Relaxed structures from a DFT study of an adlayer of NH on Rh(211)

They can include metastable forms and reference structures, such as a clean host or a free molecule. Learned potentials proposed many of the starting structures, and made any amorphous part.

A slab (HNRh72), relaxed in rev-vdW-DF2 with the first 36 atoms held:
74
Lattice="10.4379 0 0 -2.0876 10.227 0 0 0 25" pbc="T T F"
Rh 9.394 0.852 6
Rh 7.307 2.557 6
Rh 5.219 4.261 6
Rh 3.131 5.966 6
Rh 1.044 7.67 6
Rh -1.044 9.375 6
Rh 3.479 0 6.778
Rh 1.392 1.704 6.778
Rh -0.696 3.409 6.778
Rh 7.654 5.114 6.778
Rh 5.567 6.818 6.778
Rh 3.479 8.523 6.778
Rh 5.915 0.852 7.556
Rh 3.827 2.557 7.556
Rh 1.74 4.261 7.556
Rh -0.348 5.966 7.556
Rh 8.002 7.67 7.556
Rh 5.915 9.375 7.556
Rh 0 0 8.334
Rh 8.35 1.704 8.334
Rh 6.263 3.409 8.334
Rh 4.175 5.114 8.334
Rh 2.088 6.818 8.334
Rh 0 8.523 8.334
Rh 2.436 0.852 9.112
Rh 0.348 2.557 9.112
Rh 8.698 4.261 9.112
Rh 6.611 5.966 9.112
Rh 4.523 7.67 9.112
Rh 2.436 9.375 9.112
Rh 6.959 0 9.89
Rh 4.871 1.704 9.89
Rh 2.783 3.409 9.89
Rh 0.696 5.114 9.89
Rh -1.392 6.818 9.89
Rh 6.959 8.523 9.89
Rh 9.381 0.84 10.656
Rh 7.301 2.55 10.653
Rh 5.21 4.246 10.656
Rh 3.119 5.953 10.658
Rh 1.034 7.659 10.658
Rh -1.054 9.36 10.658
Rh 1.373 1.679 11.389
Rh 9.725 3.39 11.395
Rh 7.639 5.093 11.395
Rh 5.546 6.795 11.389
Rh 3.457 8.506 11.414
Rh 1.38 10.202 11.414
Rh 5.921 0.86 12.162
Rh 3.83 2.542 12.178
Rh 1.738 4.26 12.178
Rh -0.35 5.963 12.179
Rh 8.001 7.668 12.178
Rh 5.899 9.375 12.178
Rh 8.344 1.704 13.04
Rh 6.263 3.403 13.04
Rh 4.174 5.098 13.03
Rh 8.335 10.223 13.03
Rh 2.09 6.818 13.052
Rh -0.001 8.525 13.052
Rh 2.381 0.856 13.683
Rh 0.336 2.554 13.693
Rh 8.693 4.255 13.7
Rh 6.611 5.953 13.693
Rh 4.538 7.617 13.683
Rh 2.394 9.323 13.774
Rh 2.745 3.368 14.416
Rh 0.664 5.073 14.416
Rh 9.013 6.778 14.416
Rh 6.927 8.477 14.416
Rh 4.816 1.736 14.48
Rh 4.913 10.179 14.48
N 5.246 0.033 15.36
H 2.946 9.999 16.333

A slab (HNRh72), relaxed in rev-vdW-DF2 with the first 36 atoms held:
74
Lattice="10.4379 0 0 -2.0876 10.227 0 0 0 25" pbc="T T F"
Rh 9.394 0.852 6
Rh 7.307 2.557 6
Rh 5.219 4.261 6
Rh 3.131 5.966 6
Rh 1.044 7.67 6
Rh -1.044 9.375 6
Rh 3.479 0 6.778
Rh 1.392 1.704 6.778
Rh -0.696 3.409 6.778
Rh 7.654 5.114 6.778
Rh 5.567 6.818 6.778
Rh 3.479 8.523 6.778
Rh 5.915 0.852 7.556
Rh 3.827 2.557 7.556
Rh 1.74 4.261 7.556
Rh -0.348 5.966 7.556
Rh 8.002 7.67 7.556
Rh 5.915 9.375 7.556
Rh 0 0 8.334
Rh 8.35 1.704 8.334
Rh 6.263 3.409 8.334
Rh 4.175 5.114 8.334
Rh 2.088 6.818 8.334
Rh 0 8.523 8.334
Rh 2.436 0.852 9.112
Rh 0.348 2.557 9.112
Rh 8.698 4.261 9.112
Rh 6.611 5.966 9.112
Rh 4.523 7.67 9.112
Rh 2.436 9.375 9.112
Rh 6.959 0 9.89
Rh 4.871 1.704 9.89
Rh 2.783 3.409 9.89
Rh 0.696 5.114 9.89
Rh -1.392 6.818 9.89
Rh 6.959 8.523 9.89
Rh 5.208 4.248 10.645
Rh 9.38 0.839 10.655
Rh 7.288 2.548 10.668
Rh 3.126 5.946 10.668
Rh 1.034 7.654 10.655
Rh -1.059 9.356 10.655
Rh 1.367 1.677 11.399
Rh 9.723 3.383 11.395
Rh 7.631 5.084 11.403
Rh 5.542 6.789 11.403
Rh 3.458 8.498 11.395
Rh 1.37 10.198 11.399
Rh 3.811 2.537 12.136
Rh 5.909 0.843 12.174
Rh 1.732 4.253 12.174
Rh -0.346 5.963 12.177
Rh 8.006 7.675 12.172
Rh 5.912 9.376 12.177
Rh 10.434 0.009 13.036
Rh 8.326 1.71 13.031
Rh 2.098 6.795 13.031
Rh 0.01 8.52 13.036
Rh 6.265 3.435 13.095
Rh 4.2 5.12 13.095
Rh 2.411 0.823 13.692
Rh 0.333 2.541 13.694
Rh 8.717 4.256 13.704
Rh 6.656 6.021 13.701
Rh 4.514 7.688 13.704
Rh 2.423 9.356 13.694
Rh 4.832 1.662 14.422
Rh 2.749 3.362 14.422
Rh 0.666 5.056 14.414
Rh 9.043 6.79 14.414
Rh 6.932 8.514 14.414
Rh 4.82 10.187 14.414
N 4.797 3.744 14.621
H 5.139 4.164 15.497

A slab (HNRh72), relaxed in rev-vdW-DF2 with the first 36 atoms held:
74
Lattice="10.4379 0 0 -2.0876 10.227 0 0 0 25" pbc="T T F"
Rh 9.394 0.852 6
Rh 7.307 2.557 6
Rh 5.219 4.261 6
Rh 3.131 5.966 6
Rh 1.044 7.67 6
Rh -1.044 9.375 6
Rh 3.479 0 6.778
Rh 1.392 1.704 6.778
Rh -0.696 3.409 6.778
Rh 7.654 5.114 6.778
Rh 5.567 6.818 6.778
Rh 3.479 8.523 6.778
Rh 5.915 0.852 7.556
Rh 3.827 2.557 7.556
Rh 1.74 4.261 7.556
Rh -0.348 5.966 7.556
Rh 8.002 7.67 7.556
Rh 5.915 9.375 7.556
Rh 0 0 8.334
Rh 8.35 1.704 8.334
Rh 6.263 3.409 8.334
Rh 4.175 5.114 8.334
Rh 2.088 6.818 8.334
Rh 0 8.523 8.334
Rh 2.436 0.852 9.112
Rh 0.348 2.557 9.112
Rh 8.698 4.261 9.112
Rh 6.611 5.966 9.112
Rh 4.523 7.67 9.112
Rh 2.436 9.375 9.112
Rh 6.959 0 9.89
Rh 4.871 1.704 9.89
Rh 2.783 3.409 9.89
Rh 0.696 5.114 9.89
Rh -1.392 6.818 9.89
Rh 6.959 8.523 9.89
Rh 9.385 0.839 10.648
Rh 3.12 5.954 10.648
Rh 1.038 7.665 10.649
Rh -1.048 9.368 10.649
Rh 7.295 2.547 10.665
Rh 5.212 4.248 10.665
Rh 1.369 1.682 11.399
Rh 9.711 3.389 11.411
Rh 7.645 5.102 11.382
Rh 5.553 6.783 11.411
Rh 3.462 8.495 11.399
Rh 1.374 10.205 11.39
Rh 5.91 0.854 12.183
Rh 3.83 2.552 12.183
Rh 1.735 4.256 12.169
Rh -0.355 5.965 12.175
Rh 8.004 7.663 12.175
Rh 5.911 9.369 12.169
Rh 8.367 1.664 13.016
Rh 4.132 5.122 13.016
Rh 2.077 6.818 13.042
Rh 0 8.522 13.031
Rh -2.086 10.217 13.042
Rh 6.238 3.378 13.109
Rh 2.417 0.833 13.691
Rh 0.34 2.542 13.703
Rh 4.511 7.659 13.703
Rh 2.42 9.352 13.691
Rh 8.744 4.247 13.797
Rh 6.587 6.008 13.797
Rh 4.794 1.61 14.434
Rh 2.749 3.355 14.414
Rh 0.686 5.073 14.414
Rh -1.369 6.846 14.423
Rh 6.921 8.505 14.414
Rh 4.825 10.183 14.414
N 6.993 4.303 14.687
H 6.788 4.053 15.663

A slab (HNRh72), relaxed in rev-vdW-DF2 with the first 36 atoms held:
74
Lattice="10.4379 0 0 -2.0876 10.227 0 0 0 25" pbc="T T F"
Rh 9.394 0.852 6
Rh 7.307 2.557 6
Rh 5.219 4.261 6
Rh 3.131 5.966 6
Rh 1.044 7.67 6
Rh -1.044 9.375 6
Rh 3.479 0 6.778
Rh 1.392 1.704 6.778
Rh -0.696 3.409 6.778
Rh 7.654 5.114 6.778
Rh 5.567 6.818 6.778
Rh 3.479 8.523 6.778
Rh 5.915 0.852 7.556
Rh 3.827 2.557 7.556
Rh 1.74 4.261 7.556
Rh -0.348 5.966 7.556
Rh 8.002 7.67 7.556
Rh 5.915 9.375 7.556
Rh 0 0 8.334
Rh 8.35 1.704 8.334
Rh 6.263 3.409 8.334
Rh 4.175 5.114 8.334
Rh 2.088 6.818 8.334
Rh 0 8.523 8.334
Rh 2.436 0.852 9.112
Rh 0.348 2.557 9.112
Rh 8.698 4.261 9.112
Rh 6.611 5.966 9.112
Rh 4.523 7.67 9.112
Rh 2.436 9.375 9.112
Rh 6.959 0 9.89
Rh 4.871 1.704 9.89
Rh 2.783 3.409 9.89
Rh 0.696 5.114 9.89
Rh -1.392 6.818 9.89
Rh 6.959 8.523 9.89
Rh 7.308 2.559 10.637
Rh 9.382 0.837 10.652
Rh 5.207 4.247 10.652
Rh 3.116 5.953 10.665
Rh 1.033 7.657 10.666
Rh -1.053 9.358 10.665
Rh 1.372 1.678 11.39
Rh 9.723 3.382 11.393
Rh 7.632 5.09 11.393
Rh 5.546 6.793 11.39
Rh 3.46 8.504 11.393
Rh 1.377 10.205 11.393
Rh 5.914 0.852 12.171
Rh 3.823 2.556 12.175
Rh 1.734 4.271 12.18
Rh -0.368 5.942 12.184
Rh 8.014 7.667 12.18
Rh 5.915 9.37 12.175
Rh 8.343 1.691 13.028
Rh 6.251 3.399 13.028
Rh 4.171 5.119 13.038
Rh -2.082 10.224 13.037
Rh 2.095 6.777 13.145
Rh -0.041 8.521 13.145
Rh 2.41 0.896 13.706
Rh 0.329 2.528 13.689
Rh 8.658 4.212 13.688
Rh 6.586 5.941 13.69
Rh 4.571 7.654 13.705
Rh 2.465 9.411 13.78
Rh 4.835 1.681 14.408
Rh 2.739 3.38 14.414
Rh 0.599 4.987 14.43
Rh 8.942 6.698 14.43
Rh 6.939 8.473 14.414
Rh 4.855 10.187 14.408
N 1.318 8.005 14.499
H 1.146 7.79 15.489

A slab (HNRh72), relaxed in rev-vdW-DF2 with the first 36 atoms held:
74
Lattice="10.4379 0 0 -2.0876 10.227 0 0 0 25" pbc="T T F"
Rh 9.394 0.852 6
Rh 7.307 2.557 6
Rh 5.219 4.261 6
Rh 3.131 5.966 6
Rh 1.044 7.67 6
Rh -1.044 9.375 6
Rh 3.479 0 6.778
Rh 1.392 1.704 6.778
Rh -0.696 3.409 6.778
Rh 7.654 5.114 6.778
Rh 5.567 6.818 6.778
Rh 3.479 8.523 6.778
Rh 5.915 0.852 7.556
Rh 3.827 2.557 7.556
Rh 1.74 4.261 7.556
Rh -0.348 5.966 7.556
Rh 8.002 7.67 7.556
Rh 5.915 9.375 7.556
Rh 0 0 8.334
Rh 8.35 1.704 8.334
Rh 6.263 3.409 8.334
Rh 4.175 5.114 8.334
Rh 2.088 6.818 8.334
Rh 0 8.523 8.334
Rh 2.436 0.852 9.112
Rh 0.348 2.557 9.112
Rh 8.698 4.261 9.112
Rh 6.611 5.966 9.112
Rh 4.523 7.67 9.112
Rh 2.436 9.375 9.112
Rh 6.959 0 9.89
Rh 4.871 1.704 9.89
Rh 2.783 3.409 9.89
Rh 0.696 5.114 9.89
Rh -1.392 6.818 9.89
Rh 6.959 8.523 9.89
Rh 9.389 0.843 10.665
Rh 7.296 2.546 10.656
Rh 5.211 4.25 10.656
Rh 3.123 5.956 10.656
Rh 1.036 7.658 10.656
Rh -1.052 9.368 10.665
Rh 1.386 1.697 11.379
Rh 9.72 3.388 11.395
Rh 7.632 5.093 11.408
Rh 5.55 6.797 11.41
Rh 3.464 8.496 11.408
Rh 1.376 10.201 11.395
Rh 5.916 0.851 12.174
Rh 3.824 2.551 12.175
Rh 1.735 4.257 12.175
Rh -0.349 5.967 12.174
Rh 8.004 7.67 12.174
Rh 5.914 9.376 12.174
Rh 8.352 1.709 13.043
Rh 6.26 3.417 13.034
Rh 4.144 5.075 13.016
Rh 2.097 6.816 13.034
Rh 0.004 8.525 13.043
Rh 8.347 10.222 13.056
Rh 2.42 0.838 13.69
Rh 0.337 2.538 13.69
Rh 8.686 4.267 13.693
Rh 2.444 9.364 13.693
Rh 6.593 5.914 13.794
Rh 4.476 7.643 13.794
Rh 6.913 0.031 14.422
Rh 4.827 1.667 14.412
Rh 2.733 3.348 14.417
Rh 0.668 5.063 14.412
Rh -1.352 6.779 14.422
Rh 6.935 8.493 14.433
N 5.765 7.061 15.186
H 5.543 6.79 16.152

A slab (H4N4Rh72), relaxed in rev-vdW-DF2 with the first 36 atoms held:
80
Lattice="10.4379 0 0 -2.0876 10.227 0 0 0 25" pbc="T T F"
Rh 9.394 0.852 6
Rh 7.307 2.557 6
Rh 5.219 4.261 6
Rh 3.131 5.966 6
Rh 1.044 7.67 6
Rh -1.044 9.375 6
Rh 3.479 0 6.778
Rh 1.392 1.704 6.778
Rh -0.696 3.409 6.778
Rh 7.654 5.114 6.778
Rh 5.567 6.818 6.778
Rh 3.479 8.523 6.778
Rh 5.915 0.852 7.556
Rh 3.827 2.557 7.556
Rh 1.74 4.261 7.556
Rh -0.348 5.966 7.556
Rh 8.002 7.67 7.556
Rh 5.915 9.375 7.556
Rh 0 0 8.334
Rh 8.35 1.704 8.334
Rh 6.263 3.409 8.334
Rh 4.175 5.114 8.334
Rh 2.088 6.818 8.334
Rh 0 8.523 8.334
Rh 2.436 0.852 9.112
Rh 0.348 2.557 9.112
Rh 8.698 4.261 9.112
Rh 6.611 5.966 9.112
Rh 4.523 7.67 9.112
Rh 2.436 9.375 9.112
Rh 6.959 0 9.89
Rh 4.871 1.704 9.89
Rh 2.783 3.409 9.89
Rh 0.696 5.114 9.89
Rh -1.392 6.818 9.89
Rh 6.959 8.523 9.89
Rh 7.298 2.546 10.647
Rh 1.031 7.655 10.641
Rh 9.386 0.839 10.656
Rh 5.208 4.251 10.656
Rh 3.119 5.957 10.663
Rh -1.05 9.361 10.663
Rh 1.376 1.69 11.408
Rh 9.728 3.392 11.414
Rh 7.641 5.097 11.414
Rh 5.556 6.8 11.408
Rh 3.453 8.5 11.421
Rh 1.375 10.197 11.421
Rh 5.929 0.87 12.155
Rh 3.817 2.545 12.186
Rh 1.748 4.261 12.163
Rh -0.372 5.937 12.179
Rh 8.001 7.678 12.163
Rh 5.905 9.362 12.186
Rh 8.349 1.701 13.032
Rh 6.26 3.407 13.032
Rh 4.155 5.116 13.034
Rh -2.081 10.208 13.034
Rh 2.084 6.838 13.066
Rh 0.02 8.523 13.066
Rh 2.415 0.846 13.678
Rh 8.667 4.223 13.692
Rh 4.521 7.649 13.678
Rh 0.293 2.485 13.764
Rh 6.552 5.898 13.764
Rh 2.474 9.422 13.776
Rh 4.84 1.773 14.492
Rh 2.823 3.377 14.485
Rh 6.919 8.555 14.485
Rh 4.945 10.211 14.492
Rh 0.68 5.118 14.558
Rh -1.384 6.803 14.557
N 0.63 7.163 14.601
N 5.296 0.094 15.415
N 1.063 3.367 15.361
N 7.262 6.829 15.361
H 1.001 7.618 15.445
H 0.835 3.072 16.319
H 7.019 6.546 16.319
H 3.001 10.067 16.389

A slab (H4N4Rh72), relaxed in rev-vdW-DF2 with the first 36 atoms held:
80
Lattice="10.4379 0 0 -2.0876 10.227 0 0 0 25" pbc="T T F"
Rh 9.394 0.852 6
Rh 7.307 2.557 6
Rh 5.219 4.261 6
Rh 3.131 5.966 6
Rh 1.044 7.67 6
Rh -1.044 9.375 6
Rh 3.479 0 6.778
Rh 1.392 1.704 6.778
Rh -0.696 3.409 6.778
Rh 7.654 5.114 6.778
Rh 5.567 6.818 6.778
Rh 3.479 8.523 6.778
Rh 5.915 0.852 7.556
Rh 3.827 2.557 7.556
Rh 1.74 4.261 7.556
Rh -0.348 5.966 7.556
Rh 8.002 7.67 7.556
Rh 5.915 9.375 7.556
Rh 0 0 8.334
Rh 8.35 1.704 8.334
Rh 6.263 3.409 8.334
Rh 4.175 5.114 8.334
Rh 2.088 6.818 8.334
Rh 0 8.523 8.334
Rh 2.436 0.852 9.112
Rh 0.348 2.557 9.112
Rh 8.698 4.261 9.112
Rh 6.611 5.966 9.112
Rh 4.523 7.67 9.112
Rh 2.436 9.375 9.112
Rh 6.959 0 9.89
Rh 4.871 1.704 9.89
Rh 2.783 3.409 9.89
Rh 0.696 5.114 9.89
Rh -1.392 6.818 9.89
Rh 6.959 8.523 9.89
Rh 9.377 0.839 10.639
Rh 5.212 4.247 10.641
Rh 7.292 2.546 10.674
Rh 3.123 5.943 10.666
Rh 1.033 7.661 10.656
Rh -1.06 9.365 10.662
Rh 1.371 1.675 11.402
Rh 9.717 3.388 11.397
Rh 7.627 5.09 11.427
Rh 5.548 6.79 11.421
Rh 3.463 8.501 11.41
Rh 1.379 10.208 11.415
Rh 5.912 0.854 12.162
Rh 3.822 2.53 12.155
Rh 1.738 4.265 12.17
Rh -0.355 5.974 12.18
Rh 8.015 7.675 12.154
Rh 5.893 9.348 12.175
Rh 8.342 1.705 13.047
Rh 2.095 6.811 13.033
Rh -0.02 8.539 13.036
Rh 10.425 0.028 13.052
Rh 6.274 3.42 13.085
Rh 4.211 5.115 13.073
Rh 2.396 0.857 13.702
Rh 0.387 2.607 13.697
Rh 8.748 4.241 13.7
Rh 4.493 7.652 13.697
Rh 2.368 9.305 13.75
Rh 6.646 5.994 13.761
Rh 2.756 3.403 14.43
Rh 0.681 5.095 14.419
Rh -1.322 6.79 14.489
N 8.976 0.383 14.6
Rh 4.824 1.712 14.56
N 4.789 3.767 14.622
Rh 6.957 8.559 14.564
Rh 4.872 10.213 14.559
H 9.346 0.845 15.44
N 7.38 6.839 15.408
N 3.079 10.174 15.357
H 5.154 4.207 15.476
H 2.833 9.88 16.309
H 7.181 6.573 16.38

A slab (H4N4Rh72), relaxed in rev-vdW-DF2 with the first 36 atoms held:
80
Lattice="10.4379 0 0 -2.0876 10.227 0 0 0 25" pbc="T T F"
Rh 9.394 0.852 6
Rh 7.307 2.557 6
Rh 5.219 4.261 6
Rh 3.131 5.966 6
Rh 1.044 7.67 6
Rh -1.044 9.375 6
Rh 3.479 0 6.778
Rh 1.392 1.704 6.778
Rh -0.696 3.409 6.778
Rh 7.654 5.114 6.778
Rh 5.567 6.818 6.778
Rh 3.479 8.523 6.778
Rh 5.915 0.852 7.556
Rh 3.827 2.557 7.556
Rh 1.74 4.261 7.556
Rh -0.348 5.966 7.556
Rh 8.002 7.67 7.556
Rh 5.915 9.375 7.556
Rh 0 0 8.334
Rh 8.35 1.704 8.334
Rh 6.263 3.409 8.334
Rh 4.175 5.114 8.334
Rh 2.088 6.818 8.334
Rh 0 8.523 8.334
Rh 2.436 0.852 9.112
Rh 0.348 2.557 9.112
Rh 8.698 4.261 9.112
Rh 6.611 5.966 9.112
Rh 4.523 7.67 9.112
Rh 2.436 9.375 9.112
Rh 6.959 0 9.89
Rh 4.871 1.704 9.89
Rh 2.783 3.409 9.89
Rh 0.696 5.114 9.89
Rh -1.392 6.818 9.89
Rh 6.959 8.523 9.89
Rh 9.387 0.833 10.64
Rh 1.027 7.659 10.64
Rh 7.296 2.533 10.668
Rh 5.214 4.255 10.652
Rh 3.11 5.95 10.668
Rh -1.052 9.364 10.677
Rh 1.38 1.67 11.428
Rh 9.719 3.378 11.395
Rh 7.637 5.099 11.416
Rh 5.556 6.798 11.416
Rh 3.453 8.493 11.395
Rh 1.36 10.209 11.428
Rh 5.897 0.855 12.175
Rh 3.836 2.568 12.162
Rh 1.746 4.244 12.175
Rh -0.374 5.954 12.155
Rh 8.002 7.67 12.166
Rh 5.909 9.346 12.155
Rh 6.272 3.402 13.037
Rh 4.166 5.121 13.037
Rh 8.376 1.7 13.059
Rh 2.078 6.842 13.059
Rh -0.004 8.534 13.085
Rh -2.075 10.225 13.085
Rh 0.348 2.616 13.684
Rh 8.701 4.228 13.7
Rh 4.49 7.666 13.7
Rh 2.494 9.386 13.684
Rh 2.433 0.849 13.809
Rh 6.552 5.894 13.754
Rh 0.695 5.095 14.432
Rh 4.853 10.222 14.432
Rh 4.923 1.677 14.486
Rh 2.746 3.455 14.486
N 8.979 0.365 14.614
Rh -1.377 6.777 14.562
N 0.65 7.166 14.614
Rh 6.916 8.529 14.562
N 3.191 1.778 15.411
N 7.264 6.766 15.36
H 9.339 0.805 15.472
H 1.008 7.607 15.472
H 7.027 6.475 16.315
H 2.996 1.539 16.392

A slab (H4N4Rh72), relaxed in rev-vdW-DF2 with the first 36 atoms held:
80
Lattice="10.4379 0 0 -2.0876 10.227 0 0 0 25" pbc="T T F"
Rh 9.394 0.852 6
Rh 7.307 2.557 6
Rh 5.219 4.261 6
Rh 3.131 5.966 6
Rh 1.044 7.67 6
Rh -1.044 9.375 6
Rh 3.479 0 6.778
Rh 1.392 1.704 6.778
Rh -0.696 3.409 6.778
Rh 7.654 5.114 6.778
Rh 5.567 6.818 6.778
Rh 3.479 8.523 6.778
Rh 5.915 0.852 7.556
Rh 3.827 2.557 7.556
Rh 1.74 4.261 7.556
Rh -0.348 5.966 7.556
Rh 8.002 7.67 7.556
Rh 5.915 9.375 7.556
Rh 0 0 8.334
Rh 8.35 1.704 8.334
Rh 6.263 3.409 8.334
Rh 4.175 5.114 8.334
Rh 2.088 6.818 8.334
Rh 0 8.523 8.334
Rh 2.436 0.852 9.112
Rh 0.348 2.557 9.112
Rh 8.698 4.261 9.112
Rh 6.611 5.966 9.112
Rh 4.523 7.67 9.112
Rh 2.436 9.375 9.112
Rh 6.959 0 9.89
Rh 4.871 1.704 9.89
Rh 2.783 3.409 9.89
Rh 0.696 5.114 9.89
Rh -1.392 6.818 9.89
Rh 6.959 8.523 9.89
Rh 9.38 0.833 10.638
Rh 3.118 5.947 10.638
Rh 7.305 2.546 10.665
Rh 5.206 4.243 10.67
Rh 1.042 7.659 10.665
Rh -1.057 9.357 10.67
Rh 1.367 1.673 11.394
Rh 9.718 3.392 11.428
Rh 7.647 5.09 11.415
Rh 5.543 6.786 11.394
Rh 3.456 8.505 11.428
Rh 1.384 10.203 11.415
Rh 5.917 0.862 12.168
Rh 3.833 2.536 12.181
Rh 1.719 4.253 12.154
Rh -0.346 5.976 12.168
Rh 8.008 7.649 12.181
Rh 5.894 9.366 12.154
Rh 6.268 3.391 13.04
Rh 0.005 8.505 13.04
Rh 0.005 0.013 13.057
Rh 8.371 1.711 13.072
Rh 4.18 5.127 13.057
Rh 2.108 6.825 13.072
Rh 2.408 0.856 13.688
Rh 0.397 2.564 13.694
Rh 6.583 5.969 13.688
Rh 4.572 7.678 13.694
Rh 8.654 4.231 13.777
Rh 2.392 9.344 13.777
Rh 2.795 3.376 14.443
Rh 6.971 8.489 14.443
Rh 4.815 1.724 14.491
Rh 8.99 6.838 14.491
N 9.031 0.329 14.607
Rh 0.736 5.096 14.569
N 2.768 5.443 14.607
Rh 4.911 10.209 14.569
N 5.21 0.019 15.383
N 9.385 5.133 15.383
H 9.398 0.772 15.46
H 3.135 5.886 15.46
H 9.149 4.876 16.35
H 2.887 9.989 16.35

A slab (H6N6Rh72), relaxed in rev-vdW-DF2 with the first 36 atoms held:
84
Lattice="10.4379 0 0 -2.0876 10.227 0 0 0 25" pbc="T T F"
Rh 9.394 0.852 6
Rh 7.307 2.557 6
Rh 5.219 4.261 6
Rh 3.131 5.966 6
Rh 1.044 7.67 6
Rh -1.044 9.375 6
Rh 3.479 0 6.778
Rh 1.392 1.704 6.778
Rh -0.696 3.409 6.778
Rh 7.654 5.114 6.778
Rh 5.567 6.818 6.778
Rh 3.479 8.523 6.778
Rh 5.915 0.852 7.556
Rh 3.827 2.557 7.556
Rh 1.74 4.261 7.556
Rh -0.348 5.966 7.556
Rh 8.002 7.67 7.556
Rh 5.915 9.375 7.556
Rh 0 0 8.334
Rh 8.35 1.704 8.334
Rh 6.263 3.409 8.334
Rh 4.175 5.114 8.334
Rh 2.088 6.818 8.334
Rh 0 8.523 8.334
Rh 2.436 0.852 9.112
Rh 0.348 2.557 9.112
Rh 8.698 4.261 9.112
Rh 6.611 5.966 9.112
Rh 4.523 7.67 9.112
Rh 2.436 9.375 9.112
Rh 6.959 0 9.89
Rh 4.871 1.704 9.89
Rh 2.783 3.409 9.89
Rh 0.696 5.114 9.89
Rh -1.392 6.818 9.89
Rh 6.959 8.523 9.89
Rh 9.383 0.839 10.639
Rh 5.208 4.247 10.639
Rh 1.033 7.656 10.639
Rh 7.293 2.54 10.672
Rh 3.118 5.949 10.672
Rh -1.058 9.358 10.672
Rh 1.373 1.681 11.419
Rh 9.723 3.386 11.419
Rh 7.636 5.09 11.419
Rh 5.547 6.795 11.419
Rh 3.461 8.499 11.419
Rh 1.372 10.204 11.419
Rh 5.922 0.861 12.153
Rh 3.813 2.54 12.18
Rh 1.746 4.269 12.153
Rh -0.362 5.949 12.18
Rh 8.009 7.679 12.153
Rh 5.901 9.358 12.18
Rh 0.005 0.013 13.052
Rh 8.362 1.712 13.052
Rh 6.268 3.422 13.052
Rh 4.188 5.121 13.052
Rh 2.092 6.832 13.052
Rh 0.012 8.53 13.051
Rh 2.43 0.846 13.698
Rh 0.373 2.587 13.744
Rh 8.693 4.255 13.698
Rh 6.636 5.996 13.744
Rh 4.518 7.664 13.698
Rh 2.46 9.405 13.744
N 8.998 0.367 14.612
Rh 4.863 1.73 14.566
Rh 2.81 3.406 14.566
N 4.823 3.777 14.612
Rh 0.688 5.139 14.566
Rh -1.364 6.816 14.566
N 0.648 7.185 14.613
Rh 6.951 8.549 14.566
Rh 4.898 10.224 14.566
H 9.381 0.835 15.443
N 1.038 3.402 15.414
H 5.205 4.245 15.443
N 7.301 6.811 15.414
H 1.03 7.652 15.443
N 3.126 10.22 15.415
H 0.801 3.112 16.369
H 7.064 6.521 16.369
H 2.889 9.93 16.37

A slab (H6N6Rh72), relaxed in rev-vdW-DF2 with the first 36 atoms held:
84
Lattice="10.4379 0 0 -2.0876 10.227 0 0 0 25" pbc="T T F"
Rh 9.394 0.852 6
Rh 7.307 2.557 6
Rh 5.219 4.261 6
Rh 3.131 5.966 6
Rh 1.044 7.67 6
Rh -1.044 9.375 6
Rh 3.479 0 6.778
Rh 1.392 1.704 6.778
Rh -0.696 3.409 6.778
Rh 7.654 5.114 6.778
Rh 5.567 6.818 6.778
Rh 3.479 8.523 6.778
Rh 5.915 0.852 7.556
Rh 3.827 2.557 7.556
Rh 1.74 4.261 7.556
Rh -0.348 5.966 7.556
Rh 8.002 7.67 7.556
Rh 5.915 9.375 7.556
Rh 0 0 8.334
Rh 8.35 1.704 8.334
Rh 6.263 3.409 8.334
Rh 4.175 5.114 8.334
Rh 2.088 6.818 8.334
Rh 0 8.523 8.334
Rh 2.436 0.852 9.112
Rh 0.348 2.557 9.112
Rh 8.698 4.261 9.112
Rh 6.611 5.966 9.112
Rh 4.523 7.67 9.112
Rh 2.436 9.375 9.112
Rh 6.959 0 9.89
Rh 4.871 1.704 9.89
Rh 2.783 3.409 9.89
Rh 0.696 5.114 9.89
Rh -1.392 6.818 9.89
Rh 6.959 8.523 9.89
Rh 7.292 2.539 10.631
Rh 1.03 7.653 10.631
Rh 9.388 0.839 10.669
Rh 5.208 4.253 10.669
Rh 3.125 5.953 10.669
Rh -1.055 9.366 10.669
Rh 1.384 1.694 11.432
Rh 9.727 3.388 11.409
Rh 7.637 5.095 11.409
Rh 5.559 6.808 11.432
Rh 3.464 8.501 11.409
Rh 1.374 10.208 11.409
Rh 5.903 0.837 12.169
Rh 3.816 2.571 12.176
Rh 1.756 4.253 12.176
Rh -0.36 5.951 12.169
Rh 7.991 7.685 12.176
Rh 5.931 9.366 12.176
Rh 8.349 1.716 13.034
Rh 6.275 3.41 13.034
Rh 2.087 6.829 13.034
Rh 0.012 8.523 13.034
Rh 4.162 5.096 13.057
Rh 8.337 10.209 13.057
Rh 8.725 4.294 13.68
Rh 2.462 9.408 13.68
Rh 2.404 0.788 13.769
Rh 0.292 2.512 13.768
Rh 6.579 5.902 13.769
Rh 4.467 7.626 13.768
Rh 6.966 0.045 14.555
Rh 4.915 1.721 14.554
N 6.932 2.095 14.582
Rh 2.759 3.378 14.567
Rh 0.703 5.158 14.555
Rh -1.347 6.834 14.554
N 0.669 7.209 14.582
Rh 6.934 8.492 14.567
N 3.168 1.605 15.396
H 7.314 2.563 15.414
N 0.94 3.423 15.396
N 7.343 6.719 15.396
H 1.052 7.676 15.414
N 5.115 8.536 15.396
H 2.927 1.296 16.346
H 0.686 3.12 16.344
H 7.102 6.41 16.346
H 4.86 8.233 16.344
